Relaxed structures from a DFT study of these cases:
- MoCl5 adsorbed on a full inhibitor layer of 3-hexyne (bound by hexyne + H* → C6H11*; 2.7 per nm²) on amorphous TiO2 with 4.1 OH per nm²
- the reaction O-H* + MoCl5 → O-MoCl4* + HCl at a full inhibitor layer of 3-hexyne (bound by hexyne + H* → C6H11*; 2.7 per nm²) on amorphous TiO2 with 4.1 OH per nm²
- the reaction MoCl5 → MoCl4* + Cl* at a full inhibitor layer of 3-hexyne (bound by hexyne + H* → C6H11*; 2.7 per nm²) on amorphous TiO2 with 4.1 OH per nm²
- the reaction O-[C6H11]* + MoCl5 → O-MoCl4* + [C6H11]Cl at a full inhibitor layer of 3-hexyne (bound by hexyne + H* → C6H11*; 2.7 per nm²) on amorphous TiO2 with 4.1 OH per nm²
- MoCl5 adsorbed on a full inhibitor layer of 3-hexyne (bound by hexyne + H* → C6H11*; 2.7 per nm²), less one molecule per cell, on amorphous TiO2 with 4.1 OH per nm²
- the reaction MoCl5 → MoCl4* + Cl* at a full inhibitor layer of 3-hexyne (bound by hexyne + H* → C6H11*; 2.7 per nm²), less one molecule per cell, on amorphous TiO2 with 4.1 OH per nm²
- the reaction O-H* + MoCl5 → O-MoCl4* + HCl at a full inhibitor layer of 3-hexyne (bound by hexyne + H* → C6H11*; 2.7 per nm²), less one molecule per cell, on amorphous TiO2 with 4.1 OH per nm²
- the reaction O-[C6H11]* + MoCl5 → O-MoCl4* + [C6H11]Cl at a full inhibitor layer of 3-hexyne (bound by hexyne + H* → C6H11*; 2.7 per nm²), less one molecule per cell, on amorphous TiO2 with 4.1 OH per nm²

They can include metastable forms and reference structures, such as a clean host or a free molecule. Learned potentials proposed many of the starting structures, and made any amorphous part.

A slab (C18H36O75Ti36), relaxed in r2SCAN+rVV10 with the first 47 atoms held:
165
Lattice="13 0 0 -6.5 11.2583 0 0 0 30" pbc="T T F"
O 7.145 3.862 6
O -3.152 5.491 6.403
O 4.19 3.112 6.476
O 3.922 0.177 6.751
Ti 8.773 4.061 6.781
O -2.293 8.465 6.923
O 9.6 2.466 7.042
Ti 5.65 3.967 7.07
Ti -2.344 6.75 7.475
Ti 3.905 1.723 7.724
O 5.365 5.664 7.66
Ti -2.189 10.043 7.885
O -0.652 6.258 7.987
Ti 9.406 1.253 8.396
O 8.118 4.448 8.43
O 4.618 8.38 8.356
O 4.009 11.092 8.418
O 5.609 2.754 8.466
O 7.615 0.843 8.588
O 2.293 1.978 8.579
O -0.467 9.516 8.633
O -3.709 9.711 8.83
Ti 5.281 6.845 9.042
O 4.681 0.531 9.054
O -3.212 6.684 9.059
O 7.301 7.459 9.077
O 1.489 4.777 9.332
O 6.505 10.214 9.357
Ti 4.756 9.804 9.48
Ti 6.247 1.338 9.596
Ti 8.244 5.801 9.605
Ti 0.101 5.889 9.558
Ti -5.105 9.102 9.731
O 9.809 2.031 9.945
O 3.756 6.204 9.909
Ti 1.299 1.832 10.098
Ti 0.307 9.35 10.187
O 2.165 9.78 10.227
O -0.526 1.768 10.281
O 6.402 5.481 10.282
O 0.693 7.411 10.531
Ti 2.87 4.807 10.566
O -1.097 5.112 10.661
O 4.293 3.589 10.766
O 5.373 8.192 10.752
O -0.17 11.157 10.923
O 1.778 0.325 10.963
O 6.783 2.571 11.065
Ti 10.989 1.422 11.199
O 8.904 5.04 11.156
O 1.805 3.085 11.336
O -1.387 8.986 11.259
O 4.391 10.721 11.285
Ti 5.808 4.258 11.444
O -4.379 8.766 11.428
Ti -2.451 4.95 11.838
Ti 2.657 10.14 11.964
O 10.706 3.056 12.144
O 1.956 5.512 12.111
O 8.76 0.734 12.155
Ti 1.51 7.297 12.302
Ti -2.824 8.577 12.33
O 4.688 5.581 12.372
Ti 5.074 7.497 12.363
O 3.12 8.127 12.354
O 0.93 9.364 12.435
O -2.434 6.762 12.531
Ti -0.754 10.434 12.608
Ti 2.135 0.06 12.722
Ti 7.452 1.866 12.683
O -2.699 10.617 12.722
O 6.806 6.985 12.974
O 11.908 1.182 13.092
Ti 1.872 3.393 13.206
O 6.348 3.874 13.306
O 6.245 0.758 13.459
O 5.431 8.931 13.525
O 2.161 1.635 13.554
O -5.61 10.324 13.611
O -2.206 4.746 13.793
Ti -1.456 2.99 13.878
O 0.509 6.939 13.881
O -1.193 9.127 13.911
Ti 5.388 10.786 13.924
O 0.266 3.641 13.973
H 0.263 6.01 14.016
Ti 7.311 8.341 14.031
O 3.448 10.475 14
O 8.398 2.621 14.124
O -3.781 8.174 14.061
O 3.247 3.991 14.239
Ti 4.769 4.936 14.201
Ti -2.92 6.437 14.429
O 4.312 6.644 14.678
H 7.093 0.408 14.936
Ti 7.497 4.168 15.047
O 8.533 5.62 14.997
Ti -0.454 8.311 15.322
O 10.793 2.406 15.393
O 7.869 0.373 15.528
O 1.335 8.894 15.459
H 1.145 1.41 15.568
O -1.628 6.842 15.566
Ti 2.66 10.053 15.629
O 5.768 11.114 15.625
O 5.882 4.667 15.665
O 6.741 8.001 15.706
Ti 9.067 1.881 15.799
H 4.848 0.404 16.105
Ti 5.004 7.561 16.114
O 3.961 8.995 16.37
O 8.191 3.219 16.536
C 0.97 1.234 16.628
O -1.027 9.299 16.715
C -0.038 0.129 16.758
O 9.727 0.338 16.888
H 3.748 2.65 16.86
H -0.408 2.891 16.921
H 1.922 0.89 17.041
C 5.188 0.319 17.138
H 1.298 3.312 17.135
H 10.644 0.308 17.203
C 0.548 2.538 17.309
H 2.77 5.326 17.316
H 6.159 2.171 17.448
C -0.977 10.35 17.564
O 4.853 6.701 17.703
H 5.437 9.92 17.828
C 5.339 1.596 17.897
C 4.093 2.478 17.883
C 6.195 10.695 17.878
C 2.692 5.942 18.209
H 4.3 3.453 18.329
H 1.303 8.922 18.251
H 3.275 2.013 18.439
H 0.444 2.406 18.388
H 0.617 5.529 18.388
C 3.752 6.705 18.51
H 1.576 10.623 18.665
H 5.646 1.402 18.928
C 1.028 9.721 18.946
C -0.481 9.973 18.928
C 1.451 5.807 19.04
H 1.194 0.34 19.112
H -1.01 9.065 19.235
C -6.144 10.905 19.199
H 3.928 8.646 19.318
H 1.177 6.766 19.488
H -5.724 9.947 19.531
H -0.737 10.754 19.645
H 1.886 3.792 19.733
C 3.899 7.613 19.691
H 6.051 7.407 19.869
H 1.36 9.419 19.942
H 11.97 1.124 19.989
C 1.595 4.758 20.149
C 12.37 0.145 20.26
H 3.016 7.532 20.326
H 5.025 10.717 20.357
C 5.165 7.328 20.499
H 0.659 4.63 20.698
H 2.371 5.056 20.857
H 5.142 6.319 20.914
H 12.851 0.228 21.236
H 5.264 8.036 21.323

A slab (C18Cl5H36MoO75Ti36, net moment 1 μB), relaxed in r2SCAN+rVV10 with the first 47 atoms held:
171
Lattice="13 0 0 -6.5 11.2583 0 0 0 30" pbc="T T F"
O 7.145 3.862 6
O -3.152 5.491 6.403
O 4.19 3.112 6.476
O 3.922 0.177 6.751
Ti 8.773 4.061 6.781
O -2.293 8.465 6.923
O 9.6 2.466 7.042
Ti 5.65 3.967 7.07
Ti -2.344 6.75 7.475
Ti 3.905 1.723 7.724
O 5.365 5.664 7.66
Ti -2.189 10.043 7.885
O -0.652 6.258 7.987
Ti 9.406 1.253 8.396
O 8.118 4.448 8.43
O 4.618 8.38 8.356
O 4.009 11.092 8.418
O 5.609 2.754 8.466
O 7.615 0.843 8.588
O 2.293 1.978 8.579
O -0.467 9.516 8.633
O -3.709 9.711 8.83
Ti 5.281 6.845 9.042
O 4.681 0.531 9.054
O -3.212 6.684 9.059
O 7.301 7.459 9.077
O 1.489 4.777 9.332
O 6.505 10.214 9.357
Ti 4.756 9.804 9.48
Ti 6.247 1.338 9.596
Ti 8.244 5.801 9.605
Ti 0.101 5.889 9.558
Ti -5.105 9.102 9.731
O 9.809 2.031 9.945
O 3.756 6.204 9.909
Ti 1.299 1.832 10.098
Ti 0.307 9.35 10.187
O 2.165 9.78 10.227
O -0.526 1.768 10.281
O 6.402 5.481 10.282
O 0.693 7.411 10.531
Ti 2.87 4.807 10.566
O -1.097 5.112 10.661
O 4.293 3.589 10.766
O 5.373 8.192 10.752
O -0.17 11.157 10.923
O 1.778 0.325 10.963
O 6.774 2.575 11.085
O 8.91 5.011 11.138
Ti 10.99 1.431 11.203
O 1.805 3.087 11.329
O -1.379 8.963 11.292
O 4.404 10.733 11.268
O -4.413 8.786 11.434
Ti 5.796 4.262 11.452
Ti -2.447 4.943 11.828
Ti 2.69 10.114 11.943
O 8.793 0.704 12.145
O 1.973 5.511 12.11
O 10.685 3.068 12.178
Ti 1.508 7.294 12.277
Ti -2.857 8.585 12.309
O 4.671 5.611 12.369
Ti 5.071 7.527 12.367
O 3.136 8.14 12.358
O 0.954 9.321 12.412
O -2.539 6.756 12.488
Ti 2.179 0.06 12.719
Ti 7.44 1.772 12.654
Ti -0.717 10.292 12.728
O -2.689 10.544 12.793
O 6.787 6.998 12.992
O 11.97 1.222 13.077
Ti 1.892 3.386 13.204
O 6.245 3.877 13.337
O 6.279 0.667 13.491
O 2.25 1.637 13.542
O 5.467 8.994 13.482
O -5.56 10.356 13.647
O 0.381 6.893 13.748
O -2.121 4.827 13.817
Ti -1.427 3.022 13.879
Ti 5.479 10.847 13.936
O 0.302 3.63 13.974
O -3.803 8.175 14.045
O -1.098 9.028 14.018
O 3.55 10.555 14.008
O 8.338 2.606 14.084
H 0.463 5.986 14.087
Ti 7.27 8.36 14.051
Ti 4.712 5.002 14.2
O 3.212 4.038 14.264
Ti -3.053 6.429 14.345
O 4.278 6.713 14.696
O 8.452 5.597 14.768
H 7.143 0.392 14.948
Ti 7.376 4.137 14.99
O 1.463 9.037 15.224
O 10.779 2.441 15.354
Ti -0.104 8.213 15.437
O 7.929 0.403 15.532
H 1.419 1.118 15.557
Ti 2.813 10.158 15.627
O 5.841 4.753 15.668
O 6.7 7.995 15.709
H -2.289 10.846 15.711
O 5.814 11.149 15.65
H 4.049 1.935 15.822
Ti 9.05 1.943 15.781
O -2.181 6.96 15.953
Ti 4.981 7.525 16.196
H 5.733 2.012 16.285
C 4.85 0.077 16.441
O 3.968 9.006 16.421
O 8.084 3.247 16.482
C 1.179 1.07 16.619
C 4.766 1.571 16.564
Cl 0.666 6.361 16.59
H 0.014 2.91 16.725
C 0.022 0.131 16.79
O -0.722 9.222 16.809
O 9.787 0.44 16.882
H 1.754 3.142 16.903
H 2.051 0.631 17.111
C -0.786 10.548 17.102
H 10.701 0.479 17.208
C 0.921 2.48 17.152
O 4.873 6.633 17.737
Mo -2.791 6.811 17.671
Cl -2.117 4.575 17.823
Cl -3.659 8.961 17.752
C 4.392 2.129 17.938
H 4.279 3.214 17.887
H 2.682 5.375 17.884
H 5.304 10.119 17.918
C 6.143 10.808 17.94
H 1.123 10.46 18.013
H 6.865 0.781 18.077
Cl 8.124 6.095 18.06
H 0.801 2.48 18.238
C 0.167 10.97 18.175
H 3.454 1.701 18.297
H 5.156 1.915 18.685
C 3.227 5.382 18.823
C 4.399 6.027 18.856
H 1.232 0.328 19.142
H 0.55 4.922 19.256
C -6.207 11.042 19.262
H 6.52 4.391 19.432
Cl -1.669 7.205 19.58
C -0.332 10.639 19.581
H -0.447 9.563 19.703
H 7.054 10.072 19.699
H -0.875 1.528 19.832
H 2.626 3.597 19.807
H -1.301 11.101 19.773
H 6.059 6.884 19.851
C 2.589 4.682 19.976
C 5.321 6.103 20.042
C 12.369 0.538 20.223
C 1.131 5.103 20.162
C 6.02 4.77 20.324
H 0.378 10.996 20.33
H 1.064 6.169 20.381
H 4.932 11.254 20.368
H 5.299 4.014 20.641
H 3.149 4.864 20.897
H 4.752 6.411 20.923
H 0.661 4.554 20.981
H 6.768 4.881 21.111
H -0.16 0.663 21.2

A slab (C18Cl5H36MoO75Ti36, net moment 1 μB), relaxed in r2SCAN+rVV10 with the first 47 atoms held:
171
Lattice="13 0 0 -6.5 11.2583 0 0 0 30" pbc="T T F"
O 7.145 3.862 6
O -3.152 5.491 6.403
O 4.19 3.112 6.476
O 3.922 0.177 6.751
Ti 8.773 4.061 6.781
O -2.293 8.465 6.923
O 9.6 2.466 7.042
Ti 5.65 3.967 7.07
Ti -2.344 6.75 7.475
Ti 3.905 1.723 7.724
O 5.365 5.664 7.66
Ti -2.189 10.043 7.885
O -0.652 6.258 7.987
Ti 9.406 1.253 8.396
O 8.118 4.448 8.43
O 4.618 8.38 8.356
O 4.009 11.092 8.418
O 5.609 2.754 8.466
O 7.615 0.843 8.588
O 2.293 1.978 8.579
O -0.467 9.516 8.633
O -3.709 9.711 8.83
Ti 5.281 6.845 9.042
O 4.681 0.531 9.054
O -3.212 6.684 9.059
O 7.301 7.459 9.077
O 1.489 4.777 9.332
O 6.505 10.214 9.357
Ti 4.756 9.804 9.48
Ti 6.247 1.338 9.596
Ti 8.244 5.801 9.605
Ti 0.101 5.889 9.558
Ti -5.105 9.102 9.731
O 9.809 2.031 9.945
O 3.756 6.204 9.909
Ti 1.299 1.832 10.098
Ti 0.307 9.35 10.187
O 2.165 9.78 10.227
O -0.526 1.768 10.281
O 6.402 5.481 10.282
O 0.693 7.411 10.531
Ti 2.87 4.807 10.566
O -1.097 5.112 10.661
O 4.293 3.589 10.766
O 5.373 8.192 10.752
O -0.17 11.157 10.923
O 1.778 0.325 10.963
O 6.779 2.571 11.077
O 8.915 5.034 11.148
Ti 10.989 1.438 11.207
O 1.809 3.085 11.333
O -1.355 8.963 11.312
O 4.401 10.734 11.277
Ti 5.804 4.257 11.445
O -4.411 8.774 11.421
Ti -2.441 4.952 11.839
Ti 2.679 10.136 11.944
O 1.978 5.521 12.114
O 8.786 0.723 12.152
O 10.694 3.074 12.178
Ti 1.518 7.3 12.255
O 3.135 8.149 12.349
Ti -2.864 8.571 12.294
O 4.687 5.6 12.367
Ti 5.066 7.522 12.367
O 0.958 9.332 12.43
O -2.471 6.759 12.503
Ti 2.17 0.03 12.72
Ti 7.439 1.809 12.672
Ti -0.715 10.311 12.73
O -2.687 10.52 12.799
O 6.785 7.001 12.989
O 11.945 1.215 13.087
Ti 1.905 3.353 13.207
O 6.304 3.87 13.315
O 6.282 0.692 13.492
O 2.218 1.6 13.547
O 5.44 8.971 13.512
O -5.587 10.328 13.623
O 0.319 6.914 13.692
O -2.107 4.821 13.822
Ti -1.416 3.026 13.886
Ti 5.461 10.835 13.933
O 0.313 3.616 13.974
H 0.45 6.014 14.042
O -3.803 8.151 13.993
O 3.515 10.555 14.035
O 8.372 2.615 14.106
Ti 7.262 8.34 14.071
O -1.047 9.088 14.091
O 3.264 3.969 14.232
Ti 4.736 4.974 14.193
Ti -2.982 6.454 14.375
O 4.243 6.665 14.681
O 8.489 5.633 14.774
H 7.146 0.42 14.996
Ti 7.438 4.177 14.986
O 1.381 9.092 15.335
O 10.809 2.48 15.393
Ti -0.086 8.12 15.385
O 7.915 0.446 15.599
H 1.17 1.497 15.617
O 5.813 11.173 15.635
O 5.877 4.739 15.652
O 6.64 7.939 15.701
Ti 2.796 10.193 15.664
Ti 9.08 1.976 15.795
O -2.005 7.065 15.853
Ti 4.925 7.502 16.178
Cl 0.966 6.238 16.332
O 3.935 9.003 16.413
O 8.18 3.322 16.496
Cl -3.808 9.441 16.647
C 1.002 1.297 16.675
C -0.011 0.193 16.785
H 4.24 2.166 16.802
H -1.856 11.016 16.806
O 9.815 0.457 16.895
H -0.31 3.008 17.009
H 1.951 0.923 17.066
O -0.743 8.799 17.116
H 10.732 0.466 17.219
H 1.4 3.336 17.283
C 0.615 2.586 17.402
H 6.617 1.684 17.532
C -0.992 11.11 17.455
Mo -2.554 7.698 17.596
O 4.837 6.641 17.734
C -0.295 9.996 17.684
H 1.707 9.34 17.848
H 5.467 9.952 17.815
C 4.535 2.111 17.855
Cl 8.539 6.521 17.916
C 6.22 10.732 17.886
C 5.759 1.214 18.026
H 4.726 3.128 18.196
H 3.684 1.716 18.416
H 0.477 2.411 18.47
H 2.459 6.3 18.501
C 0.964 9.856 18.474
Cl -1.37 5.998 18.635
H 1.355 10.854 18.68
H 6.564 4.601 18.779
C 4.471 6.346 19.012
H 1.222 0.348 19.134
H 6.03 1.144 19.085
C -6.089 10.879 19.198
C 3.176 6.174 19.309
H -5.619 9.917 19.439
Cl -2.532 8.885 19.547
H 0.441 8.049 19.562
H 6.366 6.984 19.682
H 1.028 4.549 19.768
C 6.315 4.829 19.817
C 0.845 9.042 19.764
C 5.645 6.2 19.933
H 11.995 0.978 20.137
H 2.487 3.629 20.14
H 5.648 4.047 20.186
H 1.833 8.922 20.212
C 12.444 0 20.323
H 7.239 4.797 20.397
H 5.135 10.529 20.402
C 1.838 4.434 20.491
H 0.192 9.538 20.482
C 2.622 5.743 20.626
H 5.327 6.375 20.962
H 1.942 6.514 21.008
H 12.959 0.037 21.284
H 1.4 4.137 21.447
H 3.414 5.627 21.368

A slab (C18H36O75Ti36), relaxed in r2SCAN+rVV10 with the first 47 atoms held:
165
Lattice="13 0 0 -6.5 11.2583 0 0 0 30" pbc="T T F"
O 7.145 3.862 6
O -3.152 5.491 6.403
O 4.19 3.112 6.476
O 3.922 0.177 6.751
Ti 8.773 4.061 6.781
O -2.293 8.465 6.923
O 9.6 2.466 7.042
Ti 5.65 3.967 7.07
Ti -2.344 6.75 7.475
Ti 3.905 1.723 7.724
O 5.365 5.664 7.66
Ti -2.189 10.043 7.885
O -0.652 6.258 7.987
Ti 9.406 1.253 8.396
O 8.118 4.448 8.43
O 4.618 8.38 8.356
O 4.009 11.092 8.418
O 5.609 2.754 8.466
O 7.615 0.843 8.588
O 2.293 1.978 8.579
O -0.467 9.516 8.633
O -3.709 9.711 8.83
Ti 5.281 6.845 9.042
O 4.681 0.531 9.054
O -3.212 6.684 9.059
O 7.301 7.459 9.077
O 1.489 4.777 9.332
O 6.505 10.214 9.357
Ti 4.756 9.804 9.48
Ti 6.247 1.338 9.596
Ti 8.244 5.801 9.605
Ti 0.101 5.889 9.558
Ti -5.105 9.102 9.731
O 9.809 2.031 9.945
O 3.756 6.204 9.909
Ti 1.299 1.832 10.098
Ti 0.307 9.35 10.187
O 2.165 9.78 10.227
O -0.526 1.768 10.281
O 6.402 5.481 10.282
O 0.693 7.411 10.531
Ti 2.87 4.807 10.566
O -1.097 5.112 10.661
O 4.293 3.589 10.766
O 5.373 8.192 10.752
O -0.17 11.157 10.923
O 1.778 0.325 10.963
O 6.785 2.57 11.064
Ti 10.989 1.422 11.2
O 8.905 5.041 11.156
O 1.806 3.083 11.338
O -1.387 8.988 11.255
O 4.393 10.72 11.29
Ti 5.81 4.256 11.441
O -4.379 8.77 11.43
Ti -2.451 4.951 11.839
Ti 2.653 10.141 11.965
O 10.706 3.057 12.145
O 1.955 5.511 12.109
O 8.76 0.735 12.154
Ti 1.509 7.296 12.302
Ti -2.819 8.577 12.33
O 4.691 5.577 12.375
Ti 5.075 7.492 12.361
O 3.119 8.124 12.354
O 0.929 9.366 12.437
O -2.432 6.761 12.532
Ti -0.755 10.44 12.606
Ti 2.132 0.061 12.722
Ti 7.452 1.869 12.686
O -2.7 10.622 12.723
O 6.81 6.989 12.964
O 11.898 1.182 13.096
Ti 1.864 3.387 13.206
O 6.358 3.872 13.3
O 6.241 0.763 13.457
O 5.421 8.923 13.53
O 2.149 1.631 13.566
O -5.622 10.328 13.602
O -2.218 4.743 13.798
Ti -1.464 2.988 13.882
O 0.513 6.943 13.882
O -1.197 9.121 13.899
Ti 5.371 10.779 13.917
O 0.256 3.642 13.97
H 0.273 6.012 14.02
Ti 7.318 8.35 14.016
O 3.433 10.461 14
O 8.401 2.614 14.132
O -3.775 8.176 14.059
O 3.248 3.984 14.223
Ti 4.773 4.925 14.2
Ti -2.924 6.438 14.43
O 4.324 6.631 14.689
H 7.08 0.411 14.948
Ti 7.507 4.165 15.045
O 8.53 5.627 15
Ti -0.477 8.316 15.325
O 10.789 2.393 15.399
O 7.865 0.37 15.526
O 1.309 8.893 15.505
H 1.037 1.455 15.588
O -1.632 6.843 15.573
Ti 2.652 10.043 15.635
O 5.73 11.09 15.624
O 5.89 4.646 15.661
O 6.764 8.027 15.692
Ti 9.064 1.872 15.811
H 4.412 0.266 16.037
Ti 5.029 7.569 16.103
O 3.936 8.966 16.375
O 8.201 3.223 16.54
C 0.89 1.244 16.647
H 3.45 2.568 16.556
O -1.083 9.317 16.703
C 12.912 0.113 16.763
H 5.935 2.257 16.844
C 5.019 0.348 16.939
O 9.704 0.315 16.903
H 1.857 0.904 17.025
H -0.514 2.856 17.038
H 10.613 0.274 17.24
H 1.185 3.319 17.193
C 0.465 2.519 17.378
C -0.902 10.479 17.378
C 5.218 1.727 17.482
C 3.944 2.564 17.53
O 4.971 6.682 17.663
H 4.168 3.601 17.786
H 5.426 9.864 17.82
C 6.168 10.654 17.873
H 2.484 6.847 17.981
H 0.958 9.955 18.247
H 3.238 2.173 18.266
H 5.683 1.698 18.471
H 0.411 2.362 18.457
C -0.024 10.318 18.58
H 6.412 4.754 18.778
C 4.333 6.514 18.849
C 2.998 6.619 18.914
H 6.648 0.031 19.045
H 0.475 5.536 19.012
H 1.14 0.33 19.115
H -0.736 8.346 19.149
C -6.155 10.844 19.188
H -5.67 9.9 19.464
C -0.605 9.333 19.595
H 1.585 4.359 19.709
C 5.968 4.839 19.771
H 5.243 4.032 19.887
C 1.093 5.318 19.886
H -1.581 9.673 19.946
C 5.293 6.2 19.955
H 6.059 6.984 19.957
H 11.893 0.937 20.075
C 2.13 6.421 20.11
H 1.6 7.355 20.333
C 5.856 11.23 20.291
H 5.057 10.49 20.37
H 6.758 4.696 20.511
H 0.052 9.236 20.459
H 0.431 5.216 20.748
H 4.785 6.247 20.918
H 2.728 6.189 20.993
H 12.854 0.038 21.26

A slab (C18H36O75Ti36), relaxed in r2SCAN+rVV10 with the first 47 atoms held:
165
Lattice="13 0 0 -6.5 11.2583 0 0 0 30" pbc="T T F"
O 7.145 3.862 6
O -3.152 5.491 6.403
O 4.19 3.112 6.476
O 3.922 0.177 6.751
Ti 8.773 4.061 6.781
O -2.293 8.465 6.923
O 9.6 2.466 7.042
Ti 5.65 3.967 7.069
Ti -2.344 6.75 7.475
Ti 3.905 1.723 7.724
O 5.365 5.664 7.66
Ti -2.189 10.043 7.885
O -0.652 6.258 7.987
Ti 9.406 1.253 8.396
O 8.118 4.448 8.43
O 4.618 8.38 8.356
O 4.009 11.092 8.418
O 5.609 2.754 8.466
O 7.615 0.843 8.588
O 2.293 1.978 8.579
O -0.467 9.516 8.633
O -3.709 9.711 8.83
Ti 5.281 6.845 9.042
O 4.681 0.531 9.054
O -3.212 6.684 9.059
O 7.301 7.459 9.077
O 1.489 4.777 9.332
O 6.505 10.214 9.357
Ti 4.756 9.804 9.48
Ti 6.247 1.338 9.596
Ti 8.244 5.801 9.605
Ti 0.101 5.889 9.558
Ti -5.105 9.102 9.731
O 9.809 2.031 9.945
O 3.756 6.204 9.909
Ti 1.299 1.832 10.098
Ti 0.307 9.35 10.187
O 2.165 9.78 10.227
O -0.526 1.768 10.281
O 6.402 5.481 10.282
O 0.693 7.411 10.531
Ti 2.87 4.807 10.566
O -1.097 5.112 10.661
O 4.293 3.589 10.766
O 5.373 8.192 10.752
O -0.17 11.157 10.923
O 1.778 0.325 10.963
O 6.78 2.575 11.065
Ti 10.989 1.418 11.195
O 8.902 5.038 11.156
O 1.804 3.081 11.343
O -1.387 8.986 11.263
O 4.384 10.723 11.272
Ti 5.803 4.265 11.447
O -4.382 8.754 11.428
Ti -2.455 4.948 11.837
Ti 2.662 10.14 11.961
O 10.702 3.048 12.143
O 1.96 5.514 12.102
O 8.761 0.729 12.161
Ti 1.523 7.299 12.288
Ti -2.83 8.568 12.33
O 4.687 5.604 12.366
Ti 5.083 7.519 12.376
O 3.129 8.141 12.359
O 0.934 9.36 12.435
O -2.432 6.757 12.533
Ti -0.759 10.424 12.609
Ti 2.14 0.08 12.73
Ti 7.443 1.857 12.676
O -2.705 10.609 12.731
O 6.807 7.002 12.99
O 11.914 1.177 13.094
Ti 1.856 3.397 13.211
O 6.326 3.892 13.308
O 6.235 0.753 13.452
O 5.446 8.969 13.53
O 2.151 1.645 13.587
O -5.589 10.34 13.628
O -2.239 4.732 13.79
Ti -1.48 2.987 13.88
O 0.519 6.902 13.853
O -1.174 9.126 13.92
O 0.242 3.654 13.962
H 0.261 5.973 13.966
Ti 7.322 8.363 14.037
O 3.471 10.508 14.032
Ti 5.414 10.819 13.979
O 8.356 2.612 14.131
O -3.771 8.173 14.062
O 3.228 4.021 14.231
Ti 4.756 4.957 14.193
Ti -2.923 6.432 14.438
O 4.328 6.681 14.666
H 7.086 0.383 14.892
O 8.528 5.612 15.021
Ti 7.472 4.171 15.054
Ti -0.376 8.269 15.282
O 10.735 2.389 15.376
H -3.059 10.208 15.401
O 7.825 0.344 15.532
O -1.592 6.813 15.521
O 1.389 8.852 15.467
Ti 2.679 10.061 15.644
H 0.987 1.751 15.729
O 5.86 4.684 15.662
O 6.759 8.049 15.715
O 5.823 11.226 15.661
Ti 9.011 1.867 15.807
H 3.734 1.306 16.059
Ti 5.02 7.583 16.113
H 5.236 0.436 16.392
O 4.007 9.042 16.384
O 8.135 3.204 16.544
C -3.035 10.443 16.472
C 4.184 0.521 16.671
O -1.065 9.131 16.717
C -0.15 0.368 16.845
C 0.746 1.577 16.779
H -4.071 10.498 16.812
O 9.672 0.339 16.912
H -0.786 3.113 17.012
H 0.873 3.682 17.225
C -2.338 9.313 17.165
H 10.579 0.33 17.263
H 1.692 1.328 17.267
C 0.19 2.853 17.417
H 3.641 4.295 17.462
O 4.909 6.67 17.64
H 8.135 6.688 17.629
H 4.149 0.833 17.718
H 5.41 10.062 17.849
C 6.047 10.935 17.96
C -2.81 8.495 18.113
H -4.853 9.133 18.143
H 0.092 2.746 18.498
C 3.608 4.157 18.544
H -2.119 7.738 18.476
H 3.687 3.087 18.745
C 8.236 7.041 18.657
C -4.187 8.458 18.686
H 5.707 4.555 18.835
H 2.64 4.505 18.908
C 4.678 6.389 18.943
H 7.252 7.011 19.128
C 4.749 4.921 19.22
H 8.89 6.345 19.189
C 12.985 0.021 19.343
H 0.797 0.752 19.328
H 4.42 8.393 19.384
H -4.165 8.806 19.728
H 11.42 1.471 19.78
C 4.426 7.388 19.801
H 6.887 10.377 19.816
C 11.82 0.542 20.192
H 4.505 11.074 20.218
H 4.737 4.745 20.296
H 12.136 0.731 21.22
C 4.198 7.282 21.271
H 3.234 7.741 21.521
H 4.129 6.238 21.581
H 5.378 9.037 21.773
H 6.269 7.52 21.883
C 5.3 7.988 22.067
H 5.099 7.954 23.14
